Relaxed structures: Ni3Au on amorphous ZrO2

The learned potential PET-MAD made the oxide and the electrode by melting and quenching. DFT then relaxed the atoms toward forces of 0.1 eV/Å.

A periodic stack of oxide and electrode (Au25Ni73O84Zr42), relaxed in r2SCAN:
224
Lattice="10.5 0 0 0 10.5 0 0 0 26.6635" pbc="T T T"
Zr 3.284 2.362 0.054
Zr 0.96 5.757 0.262
Zr 9.271 9.13 0.647
O 7.928 7.4 0.73
Zr 9.914 2.151 0.795
Zr 6.648 0.839 0.954
O 0.368 4.008 1.058
O 0.1 7.522 1.149
O 0.135 0.179 1.188
O 3.376 0.249 1.188
O 5.124 2.509 1.179
O 4.896 7.906 1.217
O 7.862 2.603 1.377
O 7.547 9.643 1.722
Zr 6.581 4.196 1.757
O 4.716 5.385 1.793
O 2.49 2.499 1.999
O 1.971 5.819 2.143
O 2.439 8.531 2.188
Zr 6.923 7.743 2.38
Zr 1.77 10.448 2.427
Zr 3.721 6.967 2.726
O 7.467 5.689 2.796
O 5.809 0.709 2.942
O 10.282 2.287 2.891
Zr 1.212 3.873 3.082
Zr 0.662 7.351 3.15
Zr 4.25 2.188 3.207
O 10.323 5.453 3.473
O 8.635 7.863 3.508
O 5.839 3.556 3.619
O 0.401 9.38 3.579
O 5.373 7.505 3.843
O 8.469 0.392 4.047
O 2.807 0.741 3.996
O 3.109 3.841 4.103
O 2.384 7.057 4.353
Zr 8.669 5.95 4.538
Zr 6.534 0.378 4.845
Zr 9.444 2.155 4.832
O 0.754 3.267 5.033
O 8.434 3.994 4.978
Zr 9.513 9.429 5.11
O 4.899 1.752 5.206
O 10.341 7.372 5.288
O 6.759 5.883 5.547
O 4.982 9.636 5.544
Zr 6.305 3.664 5.571
O 7.492 9.005 5.674
O 7.404 1.925 5.842
Zr 3.329 0.287 5.933
Zr 5.698 7.669 5.941
O 10.114 0.658 5.979
Zr 2.598 3.748 6.068
O 1.862 9.395 6.128
Zr 1.858 7.335 6.283
O 4.613 4.109 6.616
O 3.908 7.143 6.606
O 2.588 1.923 6.848
O 1.681 5.357 6.793
Ni 7.695 8.536 7.565
Ni 1.27 9.565 7.96
Au 7.062 5.963 8.053
Au 9.235 0 8.184
Au 9.955 7.559 8.287
Ni 4.334 6.695 8.451
Ni 6.51 10.342 8.485
Ni 4.74 4.097 8.568
Ni 1.312 5.73 8.595
Au 4.021 9.888 8.625
Ni 3.171 2.055 8.662
Au 9.467 4.749 8.849
Ni 6.059 8.043 9.229
Ni 7.055 3.628 9.299
Au 0.965 1.063 9.459
Ni 5.303 1.816 9.619
Au 2.276 7.953 9.646
Ni 1.379 3.655 9.696
Ni 8.061 9.165 10.025
Ni 3.14 5.485 10.068
Ni 0.069 9.236 10.096
Au 7.671 1.288 10.2
Ni 8.294 6.684 10.225
Ni 9.694 2.718 10.25
Ni 5.824 5.602 10.275
Ni 3.632 3.291 10.64
Ni 5.703 9.896 10.688
Ni 4.384 7.419 10.915
Au 3.348 0.631 10.979
Au 0.34 6.439 11.004
Ni 8.187 4.405 11.251
Ni 5.938 3.448 11.414
Ni 1.534 2.274 11.637
Au 10.072 0.559 11.927
Ni 1.928 4.543 11.905
Au 6.705 7.792 11.859
Ni 9.341 8.462 12.007
Ni 4.288 5.206 12.108
Ni 1.283 9.038 12.129
Ni 10.163 3.55 12.294
Ni 2.496 6.903 12.33
Ni 7.622 10.163 12.292
Ni 4.173 9.21 12.411
Ni 8.032 2.31 12.515
Au 5.591 1.178 12.552
Ni 8.935 6.225 12.663
Ni 3.811 3.082 13.051
Au 6.604 5.387 13.156
Ni 4.637 7.12 13.539
Au 2.443 0.764 13.568
Ni 0.42 5.385 13.571
Ni 1.409 3.172 13.858
Ni 8.659 4.149 13.949
Ni 2.766 5.159 14.041
Ni 0.138 7.762 13.995
Ni 6.022 9.232 13.972
Ni 9.127 9.81 14.042
Ni 9.802 1.862 14.16
Ni 8.026 7.81 14.166
Ni 6.414 3.025 14.312
Au 2.645 8.559 14.302
Ni 7.477 0.868 14.438
Ni 4.855 4.81 14.842
Ni 0.652 10.063 15.014
Au 4.959 0.807 15.2
Ni 9.287 6.116 15.25
Ni 3.192 2.652 15.286
Ni 6.115 7.11 15.386
Ni 10.446 3.971 15.567
Ni 1.3 6.066 15.631
Ni 3.704 6.705 15.705
Ni 0.97 1.812 15.833
Ni 7.137 4.858 15.782
Ni 8.321 2.775 15.862
Ni 9.568 8.47 16.049
Ni 4.623 8.896 16.008
Ni 7.244 9.328 15.989
Ni 2.704 0.134 16.119
Ni 9.215 0.525 16.14
Ni 5.215 3.111 16.454
Ni 1.414 8.359 16.459
Ni 3.159 4.533 16.559
Ni 6.847 1.277 16.771
Ni 9.048 4.676 17.363
Ni 10.395 6.55 17.396
Au 7.804 6.99 17.367
Au 5.378 5.656 17.535
Ni 0.69 10.396 17.515
Ni 1.028 4.425 17.597
Au 2.595 2.238 17.788
Ni 7.045 3.479 17.849
Au 9.966 2.326 17.907
Au 2.584 6.582 17.989
Au 5.874 9.788 18.107
Au 3.077 9.4 18.276
Au 8.824 9.556 18.292
Ni 0.695 8.261 18.71
Ni 7.718 1.336 18.903
O 6.571 2.961 19.639
O 4.569 5.181 20.038
O 8.302 5.192 20.2
O 5.406 0.124 20.266
O 3.337 2.03 20.355
Zr 6.47 6.172 20.389
O 0.831 7.284 20.435
O 1.767 4.8 20.565
Zr 10.313 5.506 20.573
O 6.966 8.051 20.574
O 8.084 1.169 20.807
Zr 4.886 3.269 20.792
O 10.208 3.338 20.858
Zr 3.048 6.463 20.954
Zr 8.168 3.162 21.083
Zr 0.652 9.29 21.063
Zr 3.637 0.036 21.225
O 1.337 0.664 21.225
O 2.813 8.713 21.233
Zr 7.043 9.986 21.283
Zr 1.65 2.814 21.435
O 9.178 9.258 21.513
O 4.958 6.892 21.748
O 6.448 4.486 21.847
O 3.435 3.852 22.206
O 5.625 2.184 22.505
O 9.982 5.644 22.498
O 5.316 9.755 22.667
O 2.64 6.378 22.923
O 3.15 0.85 23.052
O 8.517 2.984 23.097
O 0.661 8.629 23.11
O 7.627 0.009 23.375
O 1.179 3.218 23.428
Zr 5.394 7.78 23.479
Zr 9.119 9.076 23.529
O 7.468 7.757 23.584
Zr 6.116 3.879 23.839
Zr 2.843 4.449 24.046
O 10.132 0.361 24.128
Zr 5.072 0.905 24.139
Zr 9.799 4.531 24.179
O 7.725 5.062 24.258
O 4.77 5.423 24.291
Zr 1.944 7.669 24.373
O 3.756 8.6 24.379
Zr 1.619 0.639 24.542
Zr 8.478 1.525 24.541
O 4.192 2.903 24.702
O 1.219 5.642 24.815
O 6.575 2.149 25.006
O 3.529 0.66 25.474
O 9.524 2.943 25.549
Zr 7.774 6.695 25.512
O 5.771 7.394 25.499
O 9.22 8.394 25.455
O 1.692 9.413 25.585
O 9.577 5.701 25.88
O 1.377 1.89 26.093
O 5.662 10.311 26.154
O 2.999 4.459 26.305
O 2.809 7.129 26.307
O 8.506 0.598 26.489
Zr 4.623 5.965 26.474
Zr 3.777 9.236 26.549
O 6.501 5.074 26.584

A periodic stack of oxide and electrode (Au25Ni73O84Zr42), relaxed in r2SCAN:
224
Lattice="10.5 0 0 0 10.5 0 0 0 26.6526" pbc="T T T"
Zr 6.762 5.434 0.15
O 5.698 9.63 0.294
Zr 6.978 0.936 0.37
Zr 1.874 3.107 0.366
O 2.802 1.267 0.559
Zr 9.239 3.316 0.598
O 0.413 4.704 0.896
O 2.803 6.452 1.209
O 0.019 7.287 1.326
Zr 8.959 8.823 1.348
O 0.156 2.16 1.507
O 7.523 2.764 1.495
O 8.468 5.089 1.592
Zr 1.87 8.47 1.697
O 5.493 1.186 1.845
O 5.73 5.001 1.906
O 3.13 3.409 1.978
O 0.227 9.724 2.058
O 8.22 0.161 2.187
O 3.31 9.825 2.31
Zr 3.628 1.406 2.58
Zr 3.744 5.333 2.645
O 7.998 7.701 2.594
Zr 10.337 5.734 2.768
Zr 10.178 0.936 3.082
Zr 7.284 4.156 3.135
O 5.904 9.354 3.359
O 1.696 1.178 3.59
O 1.578 5.1 3.638
O 4.586 6.893 3.642
O 2.192 7.853 3.561
Zr 6.707 0.752 3.74
O 5.899 2.888 3.817
O 8.565 2.052 3.908
O 9.158 4.639 3.997
Zr 4.04 8.975 4.145
O 10.132 7.094 4.304
Zr 7.036 7.981 4.319
O 4.51 0.711 4.353
O 3.939 4.511 4.592
O 6.915 5.8 4.585
O 7.913 9.773 4.846
O 10.246 0.334 5.178
Zr 1.32 7.544 5.434
Zr 1.954 4.271 5.522
O 2.535 9.462 5.5
Zr 1.721 0.835 5.639
O 0.446 2.812 5.588
Zr 4.916 6.072 5.634
O 5.321 8.076 5.649
O 6.783 1.544 5.746
O 3.004 2.441 5.672
Zr 5.06 2.668 5.691
Zr 8.917 5.726 5.76
Zr 8.86 2.089 5.999
O 2.906 6.367 6.149
O 0.431 5.662 6.215
O 8.098 7.526 6.207
Zr 9.008 9.385 6.52
O 8.416 3.972 6.593
O 5.622 4.407 6.568
O 0.279 8.6 6.72
O 8.787 0.62 7.442
Ni 0.624 2.732 7.502
Ni 0.628 5.233 8.083
Ni 2.812 6.479 8.165
Ni 5.389 3.776 8.306
Au 4.462 1.318 8.368
Au 2.823 3.737 8.446
Ni 9.025 3.833 8.422
Au 1.717 0.657 8.629
Au 3.665 9.057 8.645
Ni 9.669 1.387 9.006
Au 0.83 7.958 9.115
Au 6.341 9.94 9.144
Au 7.044 2.136 9.313
Ni 0.536 3.437 9.626
Au 8.528 8.294 9.688
Au 7.135 4.965 9.889
Au 4.384 5.488 9.948
Ni 5.841 7.543 10.006
Ni 1.677 5.544 10.207
Au 9.686 5.785 10.426
Ni 4.978 3.035 10.525
Ni 3.046 7.54 10.585
Ni 10.294 10 10.585
Ni 8.968 3.002 10.736
Ni 3.409 1.234 10.777
Ni 8.185 0.485 10.897
Ni 0.953 1.491 10.931
Ni 2.114 9.751 10.903
Ni 2.524 3.403 11.085
Ni 4.467 9.408 11.116
Ni 6.82 9.13 11.56
Ni 5.687 0.862 11.67
Ni 7.568 6.853 11.719
Ni 0.727 7.824 11.654
Ni 0.333 3.749 11.878
Ni 7.006 2.722 12.05
Ni 5.747 4.917 12.078
Ni 5.215 7.337 12.322
Au 2.93 5.658 12.415
Ni 9.183 8.931 12.403
Ni 9.666 1.456 12.457
Ni 8.49 4.643 12.61
Ni 3.331 0.392 12.904
Ni 0.433 5.777 12.93
Ni 0.846 10.161 12.927
Au 4.191 2.854 12.952
Ni 1.583 2.127 13.07
Au 2.916 8.412 13.149
Ni 7.675 0.222 13.222
Ni 5.341 9.673 13.367
Ni 9.016 6.849 13.721
Ni 6.765 6.126 13.82
Ni 7.226 8.385 13.765
Ni 0.533 7.964 14.04
Ni 8.242 2.496 14.065
Ni 10.256 3.639 14.075
Ni 6.388 3.819 14.091
Ni 5.91 1.407 14.18
Ni 4.542 5.325 14.257
Ni 4.986 7.604 14.749
Au 2.212 4.043 14.758
Ni 9.173 9.334 14.8
Au 10.413 1.203 14.919
Ni 2.403 6.627 14.915
Ni 2.691 1.304 15.04
Ni 8.421 4.795 15.011
Ni 0.112 5.735 15.236
Ni 3.883 9.757 15.209
Ni 4.542 3.232 15.515
Ni 7.851 0.768 15.552
Ni 1.414 9.714 15.563
Ni 6.311 9.478 15.719
Ni 7.816 7.317 15.842
Ni 6.301 5.401 15.937
Ni 5.006 1.048 16.291
Ni 0.329 3.482 16.385
Au 6.817 2.962 16.607
Au 10.373 7.82 16.724
Au 3.962 5.472 16.847
Ni 2.812 2.632 17
Ni 5.63 7.467 17.004
Au 2.95 8.073 16.986
Ni 3.011 0.232 17.215
Ni 0.925 1.273 17.281
Au 9.385 10.255 17.358
Au 9.011 5.343 17.483
Au 1.38 5.623 17.588
Ni 6.906 0.603 17.681
Ni 7.394 8.74 17.793
Ni 5.029 9.634 17.794
Au 9.093 2.504 17.947
Au 6.38 5.375 18.41
Ni 1.273 9.559 18.397
Ni 4.746 1.98 18.451
Ni 0.995 3.238 18.747
Ni 3.305 3.943 18.733
Ni 2.376 1.341 19.237
Ni 0.012 0.83 19.431
O 7.916 8.554 19.602
O 4.425 9.329 19.554
O 1.292 8.077 20.023
O 5.527 2.371 20.192
O 0.959 4.347 20.332
Zr 9.733 8.426 20.339
O 3.597 4.788 20.431
O 8.412 2.955 20.5
Zr 2.111 6.08 20.516
Zr 6.175 9.139 20.497
Zr 2.841 9.365 20.819
O 9.23 6.361 20.907
O 9.72 10.411 20.89
Zr 9.643 4.366 21.064
O 2.719 1.032 21.203
Zr 3.847 2.918 21.15
O 3.453 7.393 21.375
O 6.932 0.191 21.591
Zr 6.81 2.841 21.682
O 6.375 7.495 21.661
O 4.614 9.499 22.116
O 5.399 4.217 22.296
O 1.366 6.015 22.457
O 9.373 8.422 22.454
O 1.496 9.533 22.526
Zr 8.806 0.008 22.689
O 8.096 4.492 22.672
O 5.043 1.958 22.817
O 0.025 3.607 22.806
Zr 8.084 6.597 22.763
O 2.724 3.079 23.011
Zr 4.699 7.438 23.042
Zr 1.752 0.982 23.088
O 7.754 1.843 23.262
Zr 5.676 0.177 23.46
O 10.266 1.073 23.607
Zr 0.846 7.804 23.687
Zr 1.55 4.483 23.892
O 9.703 6.326 23.998
O 7.404 9.653 23.968
O 4.018 5.656 24.065
O 6.631 6.913 24.101
O 2.829 7.827 24.094
Zr 9.087 3.057 24.206
Zr 4.698 3.648 24.208
O 3.047 0.539 24.444
O 4.97 8.99 24.577
O 0.458 3.239 25.345
O 1.451 5.991 25.3
O 5.556 1.154 25.402
O 0.092 8.237 25.445
O 6.053 4.087 25.533
O 3.045 3.815 25.556
Zr 6.735 8.47 25.604
O 8.691 4.63 25.691
Zr 3.349 6.789 25.836
O 8.496 1.976 25.896
Zr 10.024 6.311 26.086
Zr 3.947 10.384 26.189
O 5.349 6.825 26.409
O 8.135 9.787 26.443
O 8.101 7.157 26.544
O 2.851 8.687 26.557

A periodic stack of oxide and electrode (Au25Ni73O84Zr42), relaxed in r2SCAN:
224
Lattice="10.5 0 0 0 10.5 0 0 0 26.4421" pbc="T T T"
O 2.562 2.304 0.031
O 5.454 5.363 0.149
Zr 7.398 9.592 0.114
Zr 3.82 4.08 0.203
O 8.979 3.452 0.305
Zr 7.219 2.214 0.438
O 1.451 8.24 0.482
O 5.137 2.425 0.575
O 2.518 5.515 0.816
O 9.466 9.017 0.838
O 0.536 0.856 0.908
O 5.857 0.161 1.2
O 3.079 10.465 1.238
O 8.287 0.698 1.304
O 7.83 5.764 1.284
Zr 5.837 6.901 1.453
O 10.46 5.932 1.581
O 0.816 3.412 1.704
O 4.377 8.278 1.781
Zr 2.189 1.735 2.14
O 7.154 8.415 2.099
Zr 9.063 7.366 2.157
Zr 2.313 8.765 2.204
O 7.186 3.233 2.324
O 3.518 3.596 2.317
Zr 9.147 4.145 2.407
Zr 9.719 0.161 2.577
Zr 1.846 4.965 2.829
O 1.362 0.037 3.128
Zr 5.189 9.894 3.05
O 9.664 2.131 3.243
Zr 5.409 2.638 3.198
O 5.664 6.14 3.221
O 2.17 6.981 3.158
O 3.927 1.113 3.311
O 10.27 8.577 3.281
O 8.512 5.869 3.578
O 6.34 0.941 3.894
O 0.089 4.528 3.993
O 3.412 9.167 4.068
O 1.911 2.409 4.212
O 8.768 10.263 4.352
O 2.708 5.103 4.737
O 6.045 9.017 4.701
O 5.26 3.495 4.909
Zr 6.276 6.978 4.91
Zr 2.392 0.335 5.01
Zr 10.447 2.646 5.139
Zr 2.628 7.239 5.166
O 0.441 6.893 5.418
O 8.392 7.665 5.372
Zr 9.296 5.736 5.457
Zr 10.035 8.9 5.483
O 8.673 3.664 5.55
Zr 7.233 10.419 5.613
O 0.387 0.711 5.679
O 4.497 7.006 5.733
O 1.689 9.041 5.874
Zr 3.159 3.524 5.957
O 7.102 5.643 6.181
O 3.434 1.467 6.263
O 6.887 1.655 6.474
O 1.241 3.47 6.559
Zr 6.659 3.642 6.562
O 8.806 9.885 6.899
O 4.639 4.037 7.285
Ni 10.166 0.721 7.58
Ni 1.429 9.252 7.798
Ni 3.377 0.834 8.1
Ni 7.219 6.1 8.097
Au 3.003 6.874 8.142
Au 0.234 6.968 8.055
Au 9.252 4.493 8.236
Ni 0.759 2.806 8.308
Ni 6.627 1.465 8.361
Au 5.48 9.723 8.357
Ni 9.337 9.166 8.668
Ni 4.697 2.801 8.813
Ni 5.03 5.281 8.762
Ni 1.237 0.583 9.29
Ni 8.744 2.111 9.279
Ni 6.896 3.856 9.271
Ni 7.27 8.184 9.276
Ni 3.125 9.26 9.422
Ni 5.026 7.553 9.565
Ni 2.991 4.647 9.707
Ni 9.018 6.617 9.805
Ni 2.599 2.278 9.968
Ni 7.457 10.383 10.132
Au 0.635 5.163 10.245
Ni 0.771 8.844 10.178
Ni 4.432 0.749 10.253
Ni 6.788 6.15 10.394
Ni 0.226 2.569 10.534
Ni 9.769 0.317 10.56
Ni 6.474 2.018 10.598
Ni 2.395 7.145 10.573
Ni 8.693 4.289 10.759
Ni 8.937 8.566 11.012
Ni 4.541 3.383 11.059
Ni 2.284 10.498 11.33
Ni 4.218 8.7 11.441
Au 4.438 5.935 11.489
Ni 6.645 8.302 11.646
Ni 2.169 3.707 11.824
Ni 6.578 4.397 11.857
Ni 0.199 7.149 11.925
Au 8.528 2.135 12.095
Ni 8.517 6.188 12.111
Ni 3.493 1.761 12.372
Ni 0.105 9.543 12.421
Au 5.546 0.029 12.512
Ni 10.4 4.157 12.46
Ni 2.178 8.47 12.479
Ni 8.16 10.167 12.542
Au 0.683 1.545 12.786
Ni 5.972 2.474 12.834
Au 2.238 5.999 13.198
Ni 3.99 3.967 13.348
Au 6.315 6.455 13.458
Ni 8.852 8.082 13.469
Ni 8.193 4.225 13.556
Ni 6.733 8.991 14.149
Au 4.197 8.295 14.198
Au 2.567 10.473 14.156
Au 10.101 5.914 14.283
Ni 0.774 8.161 14.314
Ni 4.629 1.755 14.508
Ni 2.297 2.572 14.509
Ni 6.012 4.049 14.556
Au 7.319 1.213 14.695
Au 9.732 10.293 14.75
Au 10.259 3.18 14.896
Ni 4.232 5.793 15.041
Ni 1.895 4.822 15.395
Ni 7.788 5.813 15.393
Ni 5.319 10.335 15.708
Ni 3.939 3.623 15.789
Ni 7.831 3.524 15.9
Ni 2.388 7.122 15.854
Ni 5.911 7.274 15.917
Ni 0.966 1.135 16.119
Au 8.186 8.403 16.142
Ni 1.532 9.284 16.205
Ni 3.343 1.343 16.448
Ni 9.173 1.77 16.733
Ni 5.709 2.267 16.661
Ni 5.861 4.774 16.785
Au 10.446 7.077 16.801
Ni 3.806 8.972 16.882
Ni 1.824 3.136 17.005
Au 9.916 4.195 17.58
Ni 1.778 5.441 17.704
Au 4.168 6.519 17.708
Au 10.012 9.976 17.669
Au 7.365 0.462 17.858
Ni 4.795 0.375 17.963
Ni 3.875 3.902 18.024
Au 7.772 6.068 17.982
Ni 2.169 0.059 18.095
Ni 7.434 3.211 18.116
Au 6.199 8.525 18.171
Ni 1.964 8.03 18.282
Ni 0.402 1.818 18.392
O 1.376 6.432 19.389
O 4.279 0.811 19.762
O 2.093 9.465 19.799
O 3.928 4.183 19.911
O 6.928 2.962 19.957
O 9.726 8.412 20.147
Zr 4.193 9.283 20.123
Zr 4.974 2.55 20.32
O 0.313 1.701 20.351
Zr 7.465 4.814 20.484
Zr 3.046 5.911 20.486
Zr 0.314 10.132 20.624
O 4.358 7.356 20.832
O 9.384 4.82 20.94
Zr 0.019 6.64 20.93
O 6.921 6.699 21.116
Zr 7.803 8.658 21.157
O 5.974 9.572 21.206
Zr 0.063 3.199 21.608
O 1.333 4.935 21.688
O 1.633 7.498 21.828
O 8.93 10.27 21.859
O 4.066 2.311 22.119
O 6.132 4.24 22.082
O 9.216 7.321 22.343
O 3.624 9.935 22.271
O 3.835 5.451 22.401
O 1.144 10.288 22.442
Zr 5.572 6.527 22.647
O 9.166 2.626 22.82
O 6.637 1.203 22.923
O 1.513 2.735 23.03
Zr 2.615 1.028 23.167
O 7.081 8.573 23.16
Zr 5.447 9.863 23.307
Zr 5.605 2.888 23.531
Zr 2.389 4.633 23.539
Zr 2.343 8.339 23.482
Zr 8.591 0.878 23.578
O 4.418 7.946 23.553
O 7.081 6.064 23.963
Zr 8.698 7.622 24.229
O 4.415 1.148 24.282
O 2.331 6.464 24.476
O 3.984 3.85 24.573
O 0.417 8.079 24.591
O 8.915 9.585 24.847
O 2.325 10.101 24.809
O 10.36 1.205 24.881
O 6.841 3.459 25.104
O 1.103 4.349 25.231
O 9.457 6.032 25.341
O 7.369 0.906 25.367
O 5.498 9.579 25.392
Zr 7.553 5.267 25.774
Zr 0.324 9.823 25.789
Zr 0.929 6.382 26.04
O 7.322 7.603 26.014
Zr 0.416 2.695 26.182
Zr 4.332 0.52 26.255

A periodic stack of oxide and electrode (Au25Ni73O84Zr42), relaxed in r2SCAN:
224
Lattice="10.5 0 0 0 10.5 0 0 0 26.7902" pbc="T T T"
Zr 7.294 8.884 0.038
O 6.024 4.095 0.128
O 8.162 0.228 0.235
Zr 6.755 1.979 0.201
O 8.645 3.326 0.173
Zr 7.823 5.502 0.153
Zr 4.329 5.508 0.502
Zr 3.999 10.216 0.452
O 2.502 6.294 0.788
O 10.435 1.535 0.969
O 8.324 7.458 1.181
O 2.66 1.094 1.305
O 0.52 4.019 1.277
O 0.048 9.302 1.365
O 5.167 1.315 1.567
O 3.403 4.066 1.642
O 5.793 9.216 1.666
O 0.283 6.737 1.908
O 3.172 9.121 1.973
O 7.966 4.826 2.101
O 5.251 6.397 2.091
O 7.528 1.986 2.156
Zr 9.273 3.054 2.186
Zr 1.071 0.341 2.429
Zr 1.668 5.252 2.362
Zr 3.75 2.362 2.776
Zr 9.449 7.981 2.911
Zr 6.586 0.314 3.018
Zr 4.49 8.144 3.114
O 8.345 9.737 3.136
Zr 6.553 5.366 3.435
O 10.175 1.577 3.471
O 2.797 6.737 3.615
O 5.178 3.825 3.727
O 10.204 4.17 3.708
O 2.197 1.542 3.801
O 7.904 6.894 3.996
O 0.407 9.432 4.017
O 4.983 1.261 4.183
O 2.411 4.125 4.157
O 5.863 9.238 4.317
O 10.462 6.888 4.559
O 7.549 1.245 4.699
O 3.3 9.095 4.732
O 5.324 6.556 4.761
Zr 9.226 0.14 4.927
Zr 0.797 2.82 4.895
O 7.555 4.203 4.867
Zr 1.741 7.835 4.97
Zr 6.129 2.698 5.337
Zr 3.713 5.31 5.264
Zr 9.276 5.373 5.345
Zr 6.999 7.842 5.801
O 8.47 9.14 5.936
Zr 4.653 10.153 5.926
O 10.387 1.37 6.027
O 0.092 4.233 6.225
O 2.528 6.551 6.238
O 4.822 4.013 6.321
O 5.679 1.222 6.689
O 8.114 6.39 6.651
O 5.549 8.714 6.864
Au 2.546 1.159 7.549
Ni 10.285 1.536 7.908
Ni 4.25 3.542 8.059
Au 7.662 2.269 8.171
Au 1.657 3.676 8.151
Ni 5.017 1.298 8.483
Au 8.962 6.402 8.796
Ni 9.652 3.634 8.989
Au 8.522 9.223 9.334
Au 3.354 9.73 9.265
Au 6.41 5.539 9.557
Au 0.663 9.732 9.689
Ni 1.019 1.84 9.896
Ni 3.209 2.49 9.938
Au 5.882 8.955 9.918
Ni 9.241 1.139 9.997
Ni 5.556 3.07 9.989
Au 3.711 5.114 10.095
Ni 6.95 0.803 10.182
Au 0.83 5.252 10.255
Ni 7.8 3.047 10.617
Au 2.38 7.549 10.689
Ni 4.689 0.887 10.803
Ni 8.767 5.151 10.948
Ni 10.053 7.547 10.877
Ni 7.703 7.412 11.11
Ni 10.009 3.033 11.243
Ni 2.459 0.637 11.604
Ni 0.162 0.806 11.842
Ni 6.295 4.493 11.866
Au 5.234 6.969 11.852
Ni 4.05 9.305 11.86
Ni 8.939 9.468 11.946
Ni 1.736 2.882 12.039
Ni 4.094 3.164 12.05
Ni 6.222 2.083 12.124
Ni 6.467 10.175 12.241
Ni 0.971 9.148 12.304
Ni 8.391 1.345 12.406
Ni 2.435 5.2 12.432
Ni 0.824 6.884 12.717
Ni 0.093 4.686 12.767
Ni 8.338 3.803 12.943
Ni 8.913 6.348 12.934
Ni 4.273 0.976 13.139
Ni 3.083 7.509 13.269
Ni 4.498 5.034 13.422
Ni 7.152 8.057 13.4
Ni 10.292 2.389 13.535
Ni 2.701 9.852 13.741
Ni 6.839 5.68 13.888
Ni 6.231 3.404 14.029
Ni 9.529 8.293 14.004
Ni 5.154 9.341 14.037
Ni 0.1 0.018 14.052
Ni 2.053 1.553 14.067
Ni 8.152 10.225 14.131
Ni 6.27 1.021 14.295
Ni 1.724 3.888 14.318
Ni 3.968 2.943 14.498
Ni 5.1 7.079 14.577
Ni 1.214 8.306 14.698
Ni 0.472 6.104 14.84
Ni 8.234 2.137 14.924
Ni 9.648 4.193 14.939
Ni 2.888 5.872 15.03
Ni 8.644 6.312 15.277
Ni 3.405 8.413 15.5
Ni 5.014 4.766 15.68
Ni 7.765 8.491 15.675
Ni 7.487 4.324 15.829
Au 4.294 0.543 15.901
Au 0.099 2.105 16.077
Ni 9.481 10.136 16.11
Ni 5.987 2.488 16.211
Ni 6.55 6.529 16.298
Au 1.677 10.369 16.251
Ni 7.116 0.316 16.442
Ni 2.584 2.584 16.363
Ni 10.005 7.753 16.41
Ni 5.613 8.818 16.433
Ni 1.106 4.553 16.473
Ni 1.829 7.083 16.763
Ni 4.273 6.693 16.928
Ni 8.332 6.445 17.786
Au 3.203 4.614 17.915
Au 8.89 3.873 17.973
Au 6.099 4.58 18.059
Au 3.501 8.9 18.058
Au 9.453 1.076 18.326
Au 4.42 2.113 18.258
Au 0.543 8.88 18.31
Au 8.141 9.028 18.25
Ni 7.015 1.957 18.374
Au 0.319 5.865 18.424
Ni 5.986 7.529 18.404
Ni 0.909 3.175 18.457
Ni 5.785 10.208 18.513
O 5.573 7.281 20.228
O 7.218 2.213 20.35
O 1.214 3.079 20.388
O 0.672 9.927 20.363
O 7.976 5.804 20.479
O 5.847 10.142 20.543
O 3.081 1.235 20.606
Zr 7.765 0.294 20.686
O 0.289 6.704 20.816
Zr 7.042 4.07 20.945
O 3.108 8.228 20.949
O 5 4.434 20.993
Zr 0.99 1.205 21.254
Zr 0.409 4.789 21.26
Zr 7.326 7.39 21.29
Zr 4.2 6.461 21.399
Zr 3.476 3.092 21.525
Zr 1.101 8.4 21.471
Zr 4.03 10.135 21.479
O 8.532 9.043 21.582
O 2.542 5.069 21.674
O 9.522 1.26 21.761
O 9.091 4.091 22.088
O 2.167 10.082 22.61
O 5.846 6.592 22.651
O 7.223 0.479 22.826
O 4.4 1.393 22.81
O 1.822 2.42 22.758
O 6.759 3.404 22.853
O 0.575 5.372 23.25
O 8.393 7.046 23.158
Zr 8.506 2.151 23.342
O 3.388 7.117 23.323
O 0.332 8.559 23.348
O 4.765 9.274 23.263
O 3.875 3.838 23.479
Zr 8.859 9.112 23.669
Zr 2.442 5.399 24.043
Zr 9.148 5.38 23.961
Zr 5.648 0.425 24.226
O 9.339 0.441 24.441
Zr 2.467 8.881 24.419
Zr 2.804 2.071 24.544
O 9.635 3.351 24.511
Zr 5.36 7.47 24.538
Zr 5.706 3.854 24.588
O 6.919 8.943 24.684
O 7.07 2.072 24.944
O 7.379 5.055 24.915
O 3.398 0.185 25.162
O 4.451 5.566 25.208
O 1.669 6.947 25.181
O 2.013 3.897 25.423
O 1.035 1.493 25.467
O 4.684 2.324 25.465
O 4.063 8.373 25.795
O 9.308 8.596 25.772
O 9.707 5.81 25.98
O 1.34 9.301 26.048
Zr 0.228 3.188 26.218
Zr 10.158 0.042 26.308
O 5.821 0.078 26.265
O 6.358 6.969 26.364
Zr 0.484 7.467 26.747
